Relaxed point defects in PbBiVO5 (C2/m)

Each is one defect in a periodic cell, named by the atoms that it adds and removes. Nearby atoms may have rearranged, and its site needn't be the most stable one. Unless it was free, the lattice is the bulk crystal's, which may come from another functional.

One interstitial H atom (Bi10HO50Pb10V10, charge +1), loosely relaxed in r2SCAN:
81
Lattice="-6.6575 8.3426 0.0374 3.9767 8.3426 6.5578 9.3384 2.7809 -6.6326" pbc="T T T"
O 6.935 7.048 -5.194
O 6.862 4.202 -4.864
Bi 8.867 5.68 -4.944
Bi 2.231 8.438 -4.889
O 4.522 8.2 -4.658
V 6.212 2.735 -4.264
V 6.195 8.308 -4.269
O 2.818 5.382 -4.018
O 2.958 10.719 -4.028
O 6.439 8.032 -2.573
O 6.578 13.586 -2.608
O -0.17 10.877 -2.54
V 9.812 8.227 -2.35
V 3.195 11.092 -2.386
V 3.035 5.55 -2.324
O 11.49 8.239 -2.001
O -1.828 8.289 -1.998
O 4.838 11.062 -1.982
O 2.481 12.686 -1.967
O 4.722 5.506 -1.935
Bi 6.902 5.755 -1.766
H 2.742 13.66 -1.845
O 2.471 1.392 -1.666
O 2.404 6.993 -1.655
Bi 0.427 8.487 -1.673
Bi 7.219 11.2 -1.68
O 9.167 6.783 -1.598
O 9.092 9.592 -1.591
O 2.389 4.206 -1.457
O 9.147 12.481 -1.478
O 2.436 9.91 -1.424
Pb -1.768 5.594 -0.782
Pb 11.549 11.162 -0.788
Pb 4.832 8.487 -0.679
Pb -1.834 11.219 -0.719
Pb 5.054 13.996 -0.691
O -0.012 1.511 0.025
O 0.016 4.152 -0.001
O 6.61 6.968 -0.023
O -0.068 7.104 0.011
O -0.002 9.739 0.024
O 6.648 9.865 0.017
O 6.738 12.483 -0.001
O -0.059 12.677 0.006
O 6.727 15.415 -0.026
O 6.68 18.034 -0.03
Pb -4.8 8.433 0.744
Pb 1.778 5.694 0.754
Pb 8.461 8.43 0.75
Pb 1.728 11.244 0.811
Pb 8.524 14.001 0.758
O 4.194 7.005 1.407
O -2.445 9.794 1.389
O 4.228 12.55 1.383
O 4.253 18.127 1.438
O 4.173 15.3 1.626
Bi -0.503 8.464 1.694
O 4.174 9.754 1.682
Bi 6.189 11.236 1.685
O -2.522 12.536 1.744
Bi -0.505 14.022 1.7
O -2.537 7.027 1.824
O 8.5 11.009 1.936
O 1.82 8.272 1.975
O 1.825 13.811 1.973
O -4.833 10.978 2.084
V 3.508 8.31 2.322
V 3.526 13.857 2.283
V -3.131 11.061 2.364
O 6.795 8.123 2.54
O 0.194 5.376 2.591
O 0.156 10.899 2.588
O 3.814 8.099 4.003
O 3.836 13.669 3.968
V 0.441 11.065 4.282
V 0.453 16.647 4.254
O 2.124 11.087 4.616
Bi 4.446 11.205 4.883
Bi -2.159 14.015 4.91
O -0.234 12.484 4.967
O -0.212 15.321 5.155

One interstitial H atom (Bi10HO50Pb10V10, charge -1), loosely relaxed in r2SCAN:
81
Lattice="-6.6575 8.3426 0.0374 3.9767 8.3426 6.5578 9.3384 2.7809 -6.6326" pbc="T T T"
O 6.867 4.273 -5.179
O 6.964 7.084 -5.247
Bi 8.91 5.649 -4.997
Bi 2.281 8.422 -4.903
O 4.577 8.414 -4.707
O 6.961 9.788 -4.479
V 6.215 2.928 -4.334
V 6.23 8.277 -4.233
O 2.887 11.117 -4.064
O 3.016 5.987 -4.005
O 5.872 14.877 -2.677
O 6.418 7.824 -2.581
O -0.068 11.44 -2.633
O -0.14 5.766 -2.528
V 3.206 11.021 -2.381
V 3.19 5.565 -2.349
V 9.831 8.323 -2.284
O -1.758 8.587 -2.159
O 4.888 10.801 -2.05
O 2.481 4.06 -2.037
O 4.858 5.416 -1.863
O 11.452 8.791 -1.898
Bi 7.176 11.114 -1.799
Bi 7.137 5.568 -1.703
Bi 0.501 8.198 -1.721
O 2.477 9.623 -1.705
O 8.964 9.643 -1.653
O 9.177 12.521 -1.743
O 2.643 12.405 -1.524
O 2.444 1.368 -1.406
O 2.44 6.779 -1.354
O 9.311 6.953 -1.361
Pb -1.726 11.142 -0.916
Pb -1.796 5.438 -0.807
Pb 4.896 8.347 -0.76
Pb 11.482 11.105 -0.793
Pb 4.803 13.911 -0.61
O 0.153 9.714 -0.185
O 0.091 4.11 -0.058
O 6.682 9.751 -0.053
O 6.69 12.439 -0.082
O 6.638 15.46 -0.052
O -0.013 1.464 0.004
O 6.641 6.809 0.046
O -0.119 7.036 0.026
O 0.119 12.534 -0.02
O 6.706 18.094 -0.021
H -2.194 9.011 0.451
Pb 1.886 11.023 0.599
Pb 8.415 13.91 0.644
Pb 1.744 5.797 0.85
Pb 8.434 8.261 0.76
Pb -4.841 8.417 0.814
O 4.231 9.636 1.377
O -2.329 12.227 1.375
Bi -0.744 8.571 1.548
O 4.253 15.302 1.5
O 4.183 18.186 1.548
Bi 6.215 11.001 1.63
O 4.134 12.553 1.654
Bi -0.442 13.691 1.708
O 1.941 8.157 1.844
O -4.792 10.878 1.777
O 4.296 6.834 1.868
O 8.478 11.325 1.945
O 1.824 14.122 2.035
V 3.571 8.327 2.312
V 3.519 13.99 2.347
O 6.766 8.759 2.528
O 0.296 11.226 2.478
V -3.258 11.267 2.478
O 0.246 5.234 2.676
O -2.47 9.821 2.88
O 3.729 8.677 4
V 0.465 11.175 4.188
V 0.505 16.819 4.22
O 2.119 11.385 4.668
Bi 4.466 11.012 4.842
O -0.068 15.326 4.786
O -0.386 12.485 4.896
Bi -2.28 13.977 4.871

One interstitial H atom (Bi10HO50Pb10V10, atomic moments summing to 0.9 μB), loosely relaxed in r2SCAN:
81
Lattice="-6.6575 8.3426 0.0374 3.9767 8.3426 6.5578 9.3384 2.7809 -6.6326" pbc="T T T"
O 6.912 7.039 -5.222
O 6.834 4.219 -4.858
Bi 8.845 5.717 -4.937
Bi 2.245 8.526 -4.882
O 4.52 8.204 -4.627
V 6.2 2.746 -4.262
V 6.206 8.31 -4.285
O 2.926 10.71 -4.081
O 6.491 8.046 -2.604
O 6.521 13.575 -2.579
O -0.164 10.876 -2.538
V 9.821 8.222 -2.366
V 3.186 11.01 -2.369
V 3.057 5.54 -2.349
O 4.738 5.494 -1.969
O 11.504 8.214 -2.01
O -1.836 8.293 -1.971
O 4.906 10.802 -1.987
O 2.384 12.614 -1.88
Bi 6.949 5.731 -1.761
H 2.797 13.51 -1.79
O 2.462 1.411 -1.689
O 2.424 7.01 -1.743
Bi 0.505 8.548 -1.66
Bi 7.132 11.204 -1.693
O 9.17 6.805 -1.601
O 9.115 9.601 -1.635
O 2.396 4.232 -1.439
O 9.148 12.524 -1.434
O 2.411 9.87 -1.233
Pb -1.758 5.685 -0.782
Pb 4.834 8.518 -0.751
Pb 11.534 11.199 -0.819
Pb -1.836 11.217 -0.707
Pb 5.042 14.068 -0.664
O 6.68 18.068 -0.057
O -0.038 1.548 0.024
O 0.011 4.178 0.003
O 6.663 6.967 -0.021
O -0.009 7.135 0.009
O -0.04 9.762 0.045
O 6.662 9.871 0.018
O 6.695 12.495 -0.007
O -0.069 12.682 0.003
O 6.744 15.453 -0.039
Pb 8.452 8.452 0.736
Pb 8.514 14.017 0.732
Pb 1.786 5.709 0.751
Pb -4.848 8.48 0.773
Pb 1.755 11.221 0.804
O 4.197 6.989 1.427
O -2.458 9.783 1.429
O 4.205 12.548 1.38
O 4.241 18.152 1.423
Bi -0.5 8.474 1.713
O 4.178 9.751 1.656
Bi 6.182 11.25 1.687
Bi -0.481 14.043 1.699
O 4.181 15.292 1.653
O -2.506 7.006 1.763
O -2.53 12.523 1.77
O 1.827 8.266 1.963
O 8.489 10.995 1.952
O 1.824 13.827 1.983
O -4.85 10.957 2.073
V 3.517 8.309 2.309
V 3.521 13.853 2.294
V -3.15 11.055 2.381
O 6.812 8.118 2.534
O 6.799 13.64 2.524
O 0.204 5.347 2.567
O 0.117 10.846 2.612
O 3.809 8.112 3.996
O 3.828 13.624 3.978
V 0.442 11.066 4.289
V 0.455 16.658 4.257
O 2.139 11.054 4.588
Bi 4.436 11.244 4.871
Bi -2.148 14.032 4.891
O -0.218 12.506 4.955
O -0.21 15.323 5.142
